Relaxed point defects in Cs2In2Sb3 (P21/c)

Each is one defect in a periodic cell, named by the atoms that it adds and removes. Nearby atoms may have rearranged, and its site needn't be the most stable one. Unless it was free, the lattice is the bulk crystal's, which may come from another functional.

One interstitial Fe atom (Cs32FeIn32Sb48, charge +4, atomic moments summing to 2.4 μB), relaxed in r2SCAN+rVV10:
113
Lattice="0 -15.1823 0 -15.9114 0 0.0306 0.2093 0 -18.0056" pbc="T T T"
Cs -10.009 -14.904 -17.94
Cs -9.958 -7.417 -17.926
Cs -13.375 -3.515 -17.759
Cs -13.287 -11.118 -17.737
Cs -14.844 -7.364 -16.379
Cs -14.846 -14.724 -16.336
Cs -9.42 -3.376 -16.326
Cs -8.936 -11.146 -16.152
Sb -5.072 -10.985 -16.2
Sb -5.697 -3.876 -16.204
Sb -2.616 -14.725 -15.955
Sb -2.487 -7.161 -15.925
Sb -0.17 -11.104 -15.061
Sb -0.104 -3.507 -14.968
Sb -7.368 -14.891 -14.898
In -2.694 -9.789 -14.87
Sb -11.824 -8.91 -14.863
Sb -11.902 -1.161 -14.87
Sb -11.723 -13.501 -14.761
Sb -7.374 -7.441 -14.83
Sb -11.84 -6.041 -14.84
In -4.898 -13.424 -14.734
In -4.626 -6.028 -14.578
In -2.275 -1.835 -14.45
Fe -7.097 -4.954 -14.287
In -6.233 -2.139 -13.999
In -6.194 -10.001 -13.791
In -1.31 -13.344 -13.691
In -1.199 -5.823 -13.659
In -14.238 -9.625 -13.332
In -9.479 -6.057 -13.278
In -14.221 -1.92 -13.284
In -9.3 -13.592 -13.194
In -10.709 -2.012 -12.393
In -10.701 -9.602 -12.298
Sb -8.197 -3.561 -12.283
Sb -3.752 -12.673 -12.195
Sb -8.246 -11.106 -12.17
Sb -3.813 -9.801 -12.24
In -12.876 -5.928 -12.166
Sb -3.952 -2.297 -12.247
In -12.808 -13.496 -12.122
Sb -3.631 -5.125 -12.09
Sb -15.379 -14.829 -11.974
Sb -15.354 -7.345 -11.961
Sb -12.976 -10.879 -11.063
Sb -12.954 -3.305 -11.117
Cs -6.61 -14.943 -10.918
Sb -10.437 -14.816 -10.871
Cs -6.657 -7.411 -10.902
Sb -10.485 -7.134 -10.876
Cs -0.7 -11.04 -10.723
Cs -0.694 -3.341 -10.696
Cs -2.318 -14.904 -9.333
Cs -2.249 -7.382 -9.301
Cs -5.612 -11.227 -9.115
Cs -5.663 -3.69 -9.11
Cs -10.043 -11.562 -8.86
Cs -10.028 -3.851 -8.89
Cs -13.379 -7.837 -8.609
Cs -13.385 -0.246 -8.622
Cs -14.976 -11.805 -7.193
Sb -5.214 -7.987 -7.162
Cs -14.995 -4.198 -7.182
Sb -5.229 -0.419 -7.167
Cs -9.053 -7.815 -7.119
Cs -9.056 -0.21 -7.076
Sb -2.738 -4.301 -6.951
Sb -2.712 -11.887 -6.907
Sb -0.324 -7.929 -6.003
Sb -0.342 -0.346 -6.022
Sb -7.467 -11.656 -5.852
Sb -11.91 -10.104 -5.865
Sb -7.506 -4.054 -5.87
Sb -11.932 -2.499 -5.861
In -2.893 -1.686 -5.869
Sb -11.78 -12.968 -5.788
In -2.883 -9.263 -5.843
Sb -11.811 -5.366 -5.841
In -5.037 -13.156 -5.705
In -5.063 -5.541 -5.706
In -6.424 -9.167 -4.839
In -6.429 -1.582 -4.831
In -1.472 -13.221 -4.689
In -1.492 -5.609 -4.721
In -14.346 -9.418 -4.355
In -14.366 -1.816 -4.344
In -9.393 -12.961 -4.172
In -9.441 -5.395 -4.218
In -10.794 -9.328 -3.332
In -10.808 -1.757 -3.314
Sb -3.906 -13.938 -3.168
In -12.947 -13.042 -3.188
Sb -4.024 -9.159 -3.234
Sb -8.341 -7.845 -3.19
Sb -3.896 -6.286 -3.177
In -13.015 -5.46 -3.238
Sb -4.015 -1.625 -3.245
Sb -8.35 -0.27 -3.165
Sb -15.488 -11.716 -3.021
Sb -15.551 -4.115 -3.019
Sb -13.097 -8.069 -2.13
Sb -13.105 -0.481 -2.114
Cs -6.835 -4.059 -2.015
Sb -10.585 -11.761 -1.877
Cs -6.739 -11.628 -1.935
Cs -0.82 -7.96 -1.882
Sb -10.662 -4.235 -1.924
Cs -0.845 -0.404 -1.833
Cs -2.395 -11.651 -0.446
Cs -5.729 -7.701 -0.152
Cs -2.553 -3.959 -0.234
Cs -5.773 -0.323 -0.15

One interstitial Fe atom (Cs32FeIn32Sb48, atomic moments summing to 3.4 μB), loosely relaxed in r2SCAN+rVV10:
113
Lattice="0 -15.1823 0 -15.9114 0 0.0306 0.2093 0 -18.0056" pbc="T T T"
Cs -10.025 -14.949 -17.886
Cs -13.396 -11.275 -17.762
Cs -10.097 -7.459 -17.795
Cs -13.311 -3.399 -17.697
Cs -14.864 -14.826 -16.171
Sb -5.082 -10.922 -16.182
Sb -5.08 -3.405 -16.173
Cs -8.859 -3.317 -16.217
Cs -8.842 -11.278 -16.143
Cs -14.624 -7.172 -16.066
Sb -2.603 -14.693 -15.919
Sb -2.584 -7.102 -15.948
Sb -0.213 -11.1 -14.989
Sb -0.174 -3.486 -14.997
Sb -7.359 -14.871 -14.876
In -2.721 -9.706 -14.864
Sb -11.849 -9.565 -14.942
In -2.714 -2.139 -14.874
In -4.914 -13.371 -14.76
Sb -7.516 -7.299 -14.84
Sb -11.607 -5.31 -14.817
Sb -11.796 -1.26 -14.788
Sb -11.727 -13.523 -14.747
In -4.952 -5.854 -14.736
In -6.314 -9.761 -13.857
Fe -10.583 -7.558 -13.892
In -6.22 -2.116 -13.889
In -1.359 -13.388 -13.666
In -1.367 -5.79 -13.708
In -14.214 -9.683 -13.302
In -14.219 -1.99 -13.294
In -9.308 -13.608 -13.175
In -9.155 -5.525 -13.11
In -10.654 -9.918 -12.311
Sb -3.898 -9.768 -12.255
In -12.866 -5.852 -12.29
Sb -3.858 -2.199 -12.252
Sb -3.806 -12.639 -12.195
Sb -3.809 -5.078 -12.19
In -10.711 -1.97 -12.233
In -12.855 -13.498 -12.116
Sb -8.121 -11.195 -12.131
Sb -15.347 -7.279 -12.074
Sb -15.388 -14.871 -11.973
Sb -8.11 -3.234 -12.025
Sb -10.517 -7.225 -11.085
Sb -13.007 -10.904 -10.975
Sb -12.988 -3.309 -11.023
Cs -6.63 -14.903 -10.914
Cs -6.689 -7.39 -10.928
Sb -10.486 -14.715 -10.81
Cs -0.747 -10.994 -10.798
Cs -0.73 -3.436 -10.8
Cs -2.311 -14.89 -9.371
Cs -2.289 -7.315 -9.386
Cs -5.587 -11.218 -9.102
Cs -5.564 -3.639 -9.088
Cs -10.06 -4.045 -8.897
Cs -10.011 -11.524 -8.835
Cs -13.361 -7.758 -8.699
Cs -13.386 -0.258 -8.626
Cs -14.952 -11.752 -7.231
Sb -5.226 -7.976 -7.161
Cs -14.959 -4.157 -7.215
Sb -5.221 -0.389 -7.164
Cs -9.062 -7.811 -7.105
Cs -9.056 -0.239 -7.094
Sb -2.68 -11.86 -6.926
Sb -2.672 -4.289 -6.906
Sb -0.316 -7.893 -6.043
Sb -0.318 -0.32 -6.034
In -2.86 -9.242 -5.874
In -2.86 -1.664 -5.884
Sb -11.775 -12.94 -5.791
Sb -7.452 -11.637 -5.823
Sb -11.916 -10.068 -5.835
Sb -11.798 -5.376 -5.751
Sb -7.463 -4.059 -5.835
Sb -11.897 -2.51 -5.823
In -5 -13.135 -5.73
In -5.002 -5.548 -5.714
In -6.41 -9.151 -4.824
In -6.41 -1.573 -4.838
In -1.432 -13.199 -4.707
In -1.422 -5.609 -4.673
In -14.372 -9.378 -4.343
In -14.35 -1.799 -4.339
In -9.382 -12.957 -4.166
In -9.387 -5.367 -4.159
In -10.793 -9.33 -3.279
In -10.779 -1.765 -3.266
Sb -3.983 -1.584 -3.256
Sb -3.863 -13.897 -3.188
In -12.93 -13.024 -3.189
Sb -3.984 -9.163 -3.241
Sb -8.348 -7.842 -3.152
Sb -3.861 -6.299 -3.167
Sb -8.338 -0.259 -3.161
In -12.937 -5.464 -3.125
Sb -15.492 -11.698 -3.043
Sb -15.473 -4.102 -3.005
Sb -13.124 -8.086 -2.094
Sb -13.1 -0.449 -2.123
Sb -10.587 -11.766 -1.856
Cs -6.731 -11.607 -1.926
Cs -6.739 -4.018 -1.936
Sb -10.581 -4.203 -1.828
Cs -0.84 -0.37 -1.781
Cs -0.839 -7.947 -1.697
Cs -2.389 -11.654 -0.359
Cs -2.368 -4.062 -0.356
Cs -5.786 -7.703 -0.125
Cs -5.714 -0.173 -0.144

One interstitial Fe atom (Cs32FeIn32Sb48, charge -2), loosely relaxed in r2SCAN+rVV10:
113
Lattice="0 -15.1823 0 -15.9114 0 0.0306 0.2093 0 -18.0056" pbc="T T T"
Cs -10.023 -14.966 -17.946
Cs -9.957 -7.467 -17.872
Cs -13.28 -11.141 -17.589
Cs -13.244 -3.537 -17.627
Cs -14.986 -14.811 -16.188
Cs -14.815 -7.244 -16.186
Sb -5.043 -3.438 -16.246
Sb -5.104 -11.114 -16.122
Cs -8.893 -11.23 -16.038
Cs -8.928 -3.521 -16.036
Sb -2.753 -14.703 -15.898
Sb -2.583 -7.213 -15.95
Sb -11.795 -1.154 -15.063
Sb -0.165 -3.535 -15.028
Sb -7.825 -15.123 -14.871
Sb -0.201 -11.154 -14.948
Sb -7.357 -7.299 -14.877
In -2.699 -2.169 -14.911
Sb -11.744 -13.459 -14.835
In -2.736 -9.815 -14.85
Sb -11.772 -8.911 -14.799
Sb -11.67 -6.018 -14.767
In -4.883 -5.838 -14.771
In -5.228 -13.599 -14.61
In -6.204 -9.708 -13.899
In -6.221 -2.194 -13.923
Fe -10.031 -15.108 -13.744
In -1.485 -13.446 -13.659
In -1.338 -5.846 -13.732
In -14.116 -1.967 -13.439
In -14.221 -9.619 -13.296
In -9.271 -6.023 -13.144
In -9.241 -13.019 -12.848
In -10.384 -2.141 -12.469
In -12.965 -13.581 -12.266
Sb -3.809 -2.258 -12.273
Sb -3.857 -9.78 -12.218
In -10.723 -9.57 -12.206
In -12.835 -5.879 -12.151
Sb -3.736 -5.121 -12.221
Sb -3.873 -12.667 -12.146
Sb -7.969 -3.697 -12.132
Sb -15.498 -14.96 -12.024
Sb -8.081 -10.721 -11.959
Sb -15.355 -7.292 -12.013
Sb -12.816 -3.223 -11.206
Sb -12.991 -10.965 -11.064
Cs -6.765 -15.124 -11.049
Sb -10.586 -14.814 -10.974
Cs -6.607 -7.301 -10.912
Cs -0.576 -3.484 -10.943
Cs -0.743 -11.097 -10.831
Sb -10.498 -7.129 -10.801
Cs -2.369 -14.964 -9.406
Cs -2.279 -7.333 -9.392
Cs -5.575 -11.284 -9.066
Cs -5.514 -3.643 -9.117
Cs -10.076 -11.623 -8.887
Cs -10.013 -3.892 -8.931
Cs -13.393 -7.904 -8.688
Cs -13.448 -0.269 -8.731
Cs -14.947 -11.794 -7.228
Sb -5.204 -7.999 -7.176
Cs -14.943 -4.195 -7.249
Sb -5.248 -0.396 -7.179
Cs -9.044 -7.842 -7.127
Cs -9.086 -0.212 -7.144
Sb -2.68 -11.897 -6.889
Sb -2.673 -4.294 -6.888
Sb -0.312 -7.909 -6.013
Sb -0.343 -0.308 -6.022
In -2.851 -9.263 -5.879
Sb -7.44 -4.081 -5.85
In -2.887 -1.659 -5.869
Sb -7.463 -11.668 -5.818
Sb -11.921 -10.104 -5.833
Sb -11.784 -5.386 -5.793
Sb -11.918 -2.512 -5.845
In -5.008 -13.165 -5.706
Sb -11.813 -12.975 -5.747
In -4.992 -5.576 -5.715
In -6.397 -9.183 -4.85
In -6.429 -1.582 -4.853
In -1.424 -5.615 -4.652
In -1.438 -13.207 -4.641
In -14.364 -1.791 -4.353
In -14.355 -9.401 -4.323
In -9.4 -12.973 -4.152
In -9.379 -5.378 -4.184
In -10.778 -9.344 -3.292
In -10.811 -1.77 -3.281
Sb -3.98 -9.202 -3.248
Sb -8.325 -7.858 -3.181
Sb -3.869 -6.336 -3.159
In -12.916 -5.466 -3.16
Sb -4.021 -1.592 -3.235
Sb -8.361 -0.279 -3.183
Sb -3.89 -13.91 -3.147
In -12.934 -13.05 -3.117
Sb -15.478 -11.699 -2.971
Sb -15.453 -4.111 -3.001
Sb -13.092 -8.078 -2.091
Sb -13.132 -0.494 -2.094
Cs -6.74 -11.626 -1.905
Cs -6.732 -4.049 -1.911
Sb -10.579 -11.761 -1.83
Sb -10.566 -4.209 -1.849
Cs -0.846 -8.016 -1.745
Cs -0.873 -0.451 -1.748
Cs -2.397 -11.703 -0.306
Cs -2.35 -4.161 -0.342
Cs -5.726 -7.836 -0.103
Cs -5.843 -0.182 -0.063

One interstitial Fe atom (Cs32FeIn32Sb48, charge -1, atomic moments summing to 2.9 μB), loosely relaxed in r2SCAN+rVV10:
113
Lattice="0 -15.1823 0 -15.9114 0 0.0306 0.2093 0 -18.0056" pbc="T T T"
Cs -10.035 -14.975 -17.859
Cs -13.425 -11.351 -17.772
Cs -10.138 -7.448 -17.749
Cs -13.297 -3.374 -17.679
Cs -8.853 -11.258 -16.151
Sb -5.093 -10.919 -16.197
Sb -5.063 -3.38 -16.166
Cs -8.849 -3.302 -16.182
Cs -14.84 -14.842 -16.108
Cs -14.497 -7.11 -16.041
Sb -2.602 -14.667 -15.915
Sb -2.547 -7.083 -15.938
Sb -0.231 -11.078 -14.981
Sb -11.924 -9.716 -14.957
Sb -0.155 -3.446 -14.979
Sb -7.361 -14.862 -14.861
In -2.732 -9.689 -14.877
In -2.703 -2.106 -14.869
Sb -11.728 -13.461 -14.763
In -4.926 -13.357 -14.761
Sb -7.515 -7.27 -14.824
Sb -11.612 -5.128 -14.791
Sb -11.77 -1.275 -14.778
In -4.936 -5.841 -14.746
Fe -10.766 -7.578 -13.977
In -6.332 -9.737 -13.886
In -6.217 -2.113 -13.872
In -1.36 -13.361 -13.656
In -1.314 -5.77 -13.704
In -14.225 -9.674 -13.281
In -14.17 -1.977 -13.273
In -9.323 -13.565 -13.181
In -9.227 -5.567 -13.131
In -10.621 -9.822 -12.348
Sb -3.916 -9.746 -12.269
In -12.803 -5.835 -12.28
Sb -3.823 -12.617 -12.198
Sb -3.769 -5.047 -12.214
Sb -3.846 -2.171 -12.246
In -10.689 -1.979 -12.226
In -12.843 -13.447 -12.134
Sb -8.124 -11.165 -12.146
Sb -15.377 -14.844 -11.966
Sb -15.317 -7.244 -12.044
Sb -8.096 -3.278 -12.036
Sb -12.979 -10.87 -10.964
Cs -6.675 -7.32 -10.974
Sb -10.488 -7.18 -11.028
Sb -12.99 -3.291 -10.989
Cs -6.644 -14.9 -10.929
Sb -10.48 -14.694 -10.818
Cs -0.753 -10.975 -10.802
Cs -0.712 -3.389 -10.807
Cs -2.324 -14.89 -9.391
Cs -2.293 -7.319 -9.408
Cs -5.624 -11.192 -9.135
Cs -5.55 -3.679 -9.092
Cs -10.014 -11.476 -8.878
Cs -10.062 -4.045 -8.901
Cs -13.347 -7.764 -8.706
Cs -13.377 -0.213 -8.637
Cs -14.952 -11.738 -7.257
Sb -5.22 -7.991 -7.16
Cs -14.939 -4.182 -7.243
Sb -5.231 -0.433 -7.182
Cs -9.048 -7.807 -7.092
Cs -9.071 -0.262 -7.118
Sb -2.699 -11.884 -6.951
Sb -2.667 -4.322 -6.898
Sb -0.32 -7.919 -6.052
Sb -0.328 -0.355 -6.048
In -2.864 -9.269 -5.881
In -2.87 -1.695 -5.892
In -5.022 -13.168 -5.762
Sb -11.778 -12.937 -5.817
Sb -7.461 -11.652 -5.834
Sb -11.915 -10.066 -5.831
Sb -7.462 -4.097 -5.826
Sb -11.902 -2.536 -5.818
In -4.992 -5.572 -5.699
Sb -11.8 -5.405 -5.736
In -6.404 -9.17 -4.817
In -6.422 -1.604 -4.844
In -1.449 -13.229 -4.736
In -1.406 -5.642 -4.664
In -14.384 -9.395 -4.336
In -14.358 -1.826 -4.338
In -9.39 -12.986 -4.185
In -9.389 -5.396 -4.137
In -10.794 -9.353 -3.266
In -10.788 -1.787 -3.262
Sb -3.993 -1.599 -3.26
Sb -3.879 -13.913 -3.215
In -12.949 -13.046 -3.217
Sb -3.971 -9.193 -3.24
Sb -3.845 -6.329 -3.156
Sb -8.343 -0.278 -3.167
Sb -15.514 -11.723 -3.056
Sb -8.344 -7.872 -3.123
In -12.933 -5.486 -3.103
Sb -15.471 -4.122 -2.989
Sb -13.133 -8.116 -2.09
Sb -13.111 -0.459 -2.127
Sb -10.597 -11.805 -1.874
Cs -6.748 -11.618 -1.925
Cs -6.721 -4.05 -1.912
Sb -10.577 -4.218 -1.812
Cs -0.852 -0.368 -1.785
Cs -0.83 -7.959 -1.62
Cs -2.385 -11.667 -0.362
Cs -2.358 -4.057 -0.328
Cs -5.766 -7.707 -0.09
Cs -5.714 -0.155 -0.139

One interstitial Fe atom (Cs32FeIn32Sb48, charge +1, atomic moments summing to 2.8 μB), loosely relaxed in r2SCAN+rVV10:
113
Lattice="0 -15.1823 0 -15.9114 0 0.0306 0.2093 0 -18.0056" pbc="T T T"
Cs -9.961 -15.061 -17.887
Cs -9.978 -7.45 -17.889
Cs -13.292 -11.152 -17.671
Cs -13.278 -3.519 -17.692
Cs -14.885 -7.278 -16.256
Cs -14.897 -14.828 -16.186
Sb -5.121 -10.988 -16.198
Sb -5.109 -3.261 -16.166
Cs -8.967 -11.187 -16.095
Cs -8.963 -3.614 -16.085
Sb -2.664 -14.742 -15.857
Sb -2.615 -7.068 -15.923
Sb -0.243 -11.09 -15.03
Sb -0.074 -3.596 -14.978
In -2.767 -9.702 -14.89
Sb -7.34 -7.298 -14.872
Sb -7.325 -14.987 -14.825
Sb -11.686 -13.657 -14.771
Sb -11.845 -8.906 -14.843
Sb -11.753 -6.035 -14.774
In -2.503 -2.281 -14.777
Sb -11.807 -1.339 -14.808
Fe -4.749 -0.928 -14.814
In -4.913 -5.758 -14.73
In -4.984 -13.302 -14.628
In -6.307 -9.779 -13.861
In -1.359 -13.359 -13.641
In -1.353 -5.851 -13.635
In -6.442 -2.446 -13.608
In -14.27 -9.622 -13.333
In -14.224 -1.998 -13.268
In -9.29 -13.634 -13.15
In -9.336 -6.119 -13.208
In -10.7 -9.667 -12.298
Sb -3.891 -9.745 -12.263
Sb -8.222 -11.131 -12.197
Sb -3.787 -5.012 -12.19
Sb -3.858 -2.07 -12.241
In -10.728 -2.045 -12.227
In -12.824 -13.546 -12.142
Sb -3.78 -12.604 -12.136
In -12.847 -5.966 -12.131
Sb -15.38 -14.877 -11.982
Sb -15.383 -7.328 -11.972
Sb -8.349 -3.666 -12.047
Sb -13.012 -10.932 -11.099
Sb -13.016 -3.358 -11.038
Cs -6.63 -14.878 -10.878
Cs -6.637 -7.325 -10.922
Sb -10.474 -14.794 -10.811
Sb -10.486 -7.235 -10.845
Cs -0.762 -10.946 -10.734
Cs -0.766 -3.392 -10.73
Cs -2.32 -7.256 -9.358
Cs -2.28 -14.862 -9.312
Cs -5.646 -11.166 -9.11
Cs -5.623 -3.603 -9.11
Cs -10.073 -11.515 -8.889
Cs -10.107 -3.987 -8.795
Cs -13.386 -7.869 -8.624
Cs -13.392 -0.28 -8.619
Cs -14.937 -11.762 -7.217
Sb -5.223 -7.965 -7.179
Cs -14.951 -4.184 -7.197
Sb -5.221 -0.386 -7.177
Cs -9.058 -7.808 -7.077
Cs -9.06 -0.23 -7.079
Sb -2.7 -11.841 -6.945
Sb -2.703 -4.257 -6.915
Sb -0.317 -7.885 -6.022
Sb -0.316 -0.307 -6.008
Sb -7.478 -11.634 -5.851
In -2.859 -9.226 -5.891
In -2.863 -1.64 -5.87
In -5.022 -13.122 -5.761
Sb -11.806 -12.959 -5.774
Sb -11.91 -10.092 -5.818
Sb -7.471 -4.046 -5.826
Sb -11.924 -2.518 -5.802
In -5.021 -5.538 -5.731
Sb -11.813 -5.386 -5.732
In -6.406 -9.156 -4.859
In -6.411 -1.56 -4.851
In -1.441 -13.165 -4.712
In -1.452 -5.589 -4.685
In -14.354 -9.38 -4.333
In -14.357 -1.802 -4.315
In -9.402 -12.952 -4.178
In -9.39 -5.37 -4.152
In -10.777 -9.351 -3.268
Sb -3.988 -9.168 -3.265
In -10.79 -1.76 -3.265
Sb -3.876 -13.856 -3.216
In -12.941 -13.044 -3.153
Sb -8.33 -7.85 -3.169
Sb -3.889 -6.299 -3.186
Sb -4.001 -1.543 -3.249
Sb -8.355 -0.251 -3.198
In -12.943 -5.461 -3.114
Sb -15.483 -11.689 -3.017
Sb -15.489 -4.106 -2.994
Sb -13.101 -8.084 -2.08
Sb -13.104 -0.472 -2.084
Cs -6.764 -11.555 -1.971
Cs -6.738 -3.992 -1.925
Sb -10.583 -11.794 -1.837
Cs -0.852 -7.961 -1.818
Sb -10.573 -4.194 -1.821
Cs -0.837 -0.349 -1.826
Cs -2.409 -11.671 -0.389
Cs -2.431 -4.037 -0.393
Cs -5.804 -15.164 -0.252
Cs -5.722 -7.768 -0.155

One interstitial Cl atom (ClCs32In32Sb48, charge -1), loosely relaxed in r2SCAN+rVV10:
113
Lattice="0 -15.1823 0 -15.9114 0 0.0306 0.2093 0 -18.0056" pbc="T T T"
Cs -9.997 -15.077 -17.871
Cs -10.01 -7.401 -17.851
Cs -13.324 -11.085 -17.649
Cs -13.367 -3.532 -17.619
Cl -0.152 -1.837 -17.632
Cs -14.857 -14.531 -16.123
Cs -8.977 -11.17 -16.059
Sb -5.126 -11.017 -16.143
Cs -14.916 -7.188 -16.118
Cs -8.987 -3.57 -16.05
Sb -5.114 -3.406 -16.142
Sb -2.615 -14.719 -15.769
Sb -2.611 -7.087 -15.801
Sb -0.257 -11.053 -14.933
Sb -7.369 -14.918 -14.817
In -2.799 -9.716 -14.829
Sb -11.853 -8.885 -14.785
Sb -7.401 -7.331 -14.829
Sb -0.249 -3.681 -14.771
In -2.713 -2.202 -14.812
Sb -11.875 -1.289 -14.786
Sb -11.674 -13.602 -14.713
In -4.919 -13.438 -14.656
Sb -11.75 -6.017 -14.701
In -4.955 -5.831 -14.676
In -6.325 -9.801 -13.838
In -6.312 -2.218 -13.834
In -1.382 -13.361 -13.573
In -1.414 -5.881 -13.445
In -14.274 -9.6 -13.257
In -14.318 -2.01 -13.269
In -9.278 -13.618 -13.131
In -9.316 -6.014 -13.14
In -10.709 -2.046 -12.256
Sb -8.243 -11.119 -12.159
Sb -3.939 -9.761 -12.206
In -10.704 -9.635 -12.243
Sb -8.246 -3.533 -12.164
Sb -3.932 -2.257 -12.202
In -12.821 -13.534 -12.093
Sb -3.834 -12.62 -12.106
In -12.876 -5.932 -12.068
Sb -3.908 -5.124 -12.08
Sb -15.373 -14.853 -11.922
Sb -15.38 -7.35 -11.839
Sb -13.01 -10.926 -11.037
Sb -13.018 -3.31 -11.026
Cs -6.635 -14.974 -10.911
Cs -6.703 -7.403 -10.887
Sb -10.46 -14.8 -10.804
Sb -10.493 -7.198 -10.806
Cs -0.773 -10.964 -10.721
Cs -0.787 -3.4 -10.709
Cs -2.333 -14.906 -9.396
Cs -2.341 -7.313 -9.339
Cs -5.71 -11.2 -9.126
Cs -5.689 -3.651 -9.092
Cs -10.064 -11.536 -8.872
Cs -10.044 -3.957 -8.883
Cs -13.36 -7.883 -8.586
Cs -13.364 -0.284 -8.622
Cs -14.938 -11.764 -7.248
Sb -5.236 -7.989 -7.151
Cs -14.926 -4.238 -7.237
Sb -5.226 -0.4 -7.194
Cs -9.04 -7.804 -7.059
Cs -9.044 -0.215 -7.069
Sb -2.741 -11.831 -7.038
Sb -2.705 -4.27 -6.935
Sb -0.329 -7.927 -6.052
Sb -0.311 -0.29 -6.09
In -2.874 -9.261 -5.882
Sb -11.862 -2.54 -5.857
In -2.85 -1.644 -5.894
In -5.047 -13.121 -5.8
Sb -11.787 -12.947 -5.766
Sb -7.503 -11.627 -5.829
Sb -11.876 -10.083 -5.807
Sb -11.752 -5.401 -5.764
Sb -7.469 -4.055 -5.8
In -5.015 -5.549 -5.727
In -1.48 -13.121 -4.818
In -6.406 -9.173 -4.816
In -6.377 -1.568 -4.841
In -1.428 -5.611 -4.724
In -14.328 -1.823 -4.397
In -14.342 -9.371 -4.348
In -9.396 -12.973 -4.139
In -9.375 -5.384 -4.115
Sb -3.901 -13.83 -3.267
In -10.736 -1.747 -3.315
Sb -3.962 -1.525 -3.262
In -12.963 -13.057 -3.163
In -10.774 -9.355 -3.238
Sb -3.978 -9.202 -3.244
Sb -3.864 -6.332 -3.203
In -12.94 -5.441 -3.158
Sb -8.295 -0.254 -3.158
Sb -15.504 -11.668 -3.067
Sb -8.32 -7.864 -3.119
Sb -15.483 -4.113 -3.063
Sb -13.057 -0.507 -2.165
Sb -13.102 -8.06 -2.096
Cs -0.703 -0.111 -2.117
Cs -6.762 -11.607 -1.905
Cs -6.711 -3.991 -1.91
Sb -10.611 -11.806 -1.815
Cs -0.827 -7.949 -1.776
Sb -10.592 -4.168 -1.83
Cs -2.415 -4.135 -0.369
Cs -2.39 -11.739 -0.304
Cs -5.681 -7.745 -0.083
Cs -5.63 -0.143 -0.087

One interstitial Cl atom (ClCs32In32Sb48, charge +1), loosely relaxed in r2SCAN+rVV10:
113
Lattice="0 -15.1823 0 -15.9114 0 0.0306 0.2093 0 -18.0056" pbc="T T T"
Cs -10.05 -15.151 -17.914
Cs -9.961 -7.447 -17.808
Cs -13.305 -11.155 -17.511
Cs -13.312 -3.823 -17.482
Sb -5.133 -10.966 -16.134
Cs -14.908 -7.296 -16.071
Sb -5.129 -3.402 -16.149
Cs -8.956 -11.211 -16.018
Cs -8.971 -3.599 -16.021
Cs -15 -14.757 -15.89
Sb -2.616 -7.086 -15.858
Sb -2.649 -14.685 -15.848
Sb -0.253 -11.072 -14.917
Sb -0.244 -3.489 -14.921
Sb -7.414 -14.924 -14.834
In -2.786 -9.704 -14.814
Sb -11.829 -8.918 -14.754
Sb -7.386 -7.324 -14.796
In -2.785 -2.13 -14.822
Sb -11.836 -1.339 -14.759
Sb -11.702 -13.652 -14.726
In -4.979 -13.413 -14.703
Sb -11.713 -6.059 -14.683
In -4.946 -5.824 -14.685
In -6.333 -9.797 -13.807
In -6.328 -2.203 -13.837
In -1.417 -13.371 -13.593
In -1.374 -5.788 -13.602
In -14.268 -9.606 -13.233
In -14.265 -2.013 -13.241
In -9.309 -13.622 -13.116
In -9.297 -6.022 -13.099
Sb -3.934 -9.783 -12.198
In -10.69 -9.658 -12.212
Sb -3.939 -2.207 -12.214
In -10.689 -2.044 -12.218
In -12.853 -13.547 -12.108
Sb -3.861 -12.645 -12.149
Sb -8.234 -11.144 -12.129
In -12.851 -5.952 -12.063
Sb -3.825 -5.071 -12.138
Sb -8.228 -3.533 -12.145
Sb -15.405 -14.871 -11.931
Sb -15.396 -7.287 -11.918
Sb -13.008 -10.947 -11.022
Sb -13.003 -3.337 -11.016
Cs -6.678 -14.97 -10.905
Cs -6.657 -7.367 -10.872
Sb -10.493 -14.785 -10.784
Sb -10.484 -7.22 -10.78
Cs -0.804 -3.36 -10.759
Cs -0.791 -10.995 -10.734
Cs -2.355 -14.882 -9.404
Cs -2.339 -7.318 -9.363
Cs -5.647 -11.238 -9.077
Cs -5.631 -3.622 -9.088
Cs -10.013 -4.009 -8.891
Cs -10.052 -11.552 -8.844
Cs -13.395 -0.299 -8.657
Cs -13.371 -7.971 -8.639
Cs -14.885 -4.395 -7.406
Cs -14.915 -11.779 -7.216
Sb -5.209 -0.362 -7.171
Sb -5.194 -7.991 -7.132
Cs -9.007 -7.847 -7.057
Cs -9.014 -0.234 -7.085
Sb -2.687 -11.85 -6.904
Sb -2.665 -4.26 -6.927
Sb -0.351 -0.273 -6.12
Sb -0.308 -7.861 -6.024
Sb -11.886 -2.602 -5.933
In -2.865 -1.64 -5.905
Sb -7.438 -11.625 -5.776
Sb -11.886 -10.095 -5.769
In -2.834 -9.237 -5.84
Sb -7.441 -4.043 -5.801
In -4.991 -13.137 -5.685
Sb -11.76 -12.986 -5.716
Sb -11.767 -5.457 -5.746
In -4.979 -5.545 -5.713
In -6.357 -9.149 -4.788
In -6.317 -1.577 -4.837
In -1.436 -13.181 -4.685
In -1.417 -5.554 -4.684
In -14.458 -1.953 -4.62
In -14.355 -9.305 -4.324
In -9.342 -12.956 -4.111
In -9.36 -5.378 -4.133
In -10.524 -1.883 -3.478
In -10.729 -9.291 -3.24
Sb -3.936 -9.141 -3.201
Sb -3.835 -6.268 -3.156
Sb -3.903 -1.581 -3.238
Sb -8.231 -0.252 -3.168
Sb -3.827 -13.9 -3.145
In -12.936 -12.62 -3.11
Sb -8.282 -7.824 -3.109
In -12.918 -5.456 -3.135
Sb -15.558 -11.585 -2.975
Sb -15.434 -4.073 -2.996
Sb -12.851 -0.248 -2.94
Sb -13.074 -8.067 -2.054
Cs -6.681 -11.595 -1.868
Cs -6.708 -3.996 -1.891
Sb -10.536 -11.736 -1.777
Sb -10.609 -4.146 -1.822
Cs -0.674 -0.35 -1.84
Cs -0.82 -7.899 -1.712
Cl -13.532 -0.658 -0.459
Cs -2.409 -11.671 -0.262
Cs -2.372 -4.014 -0.302
Cs -5.704 -7.707 -0.076
Cs -5.706 -0.167 -0.091
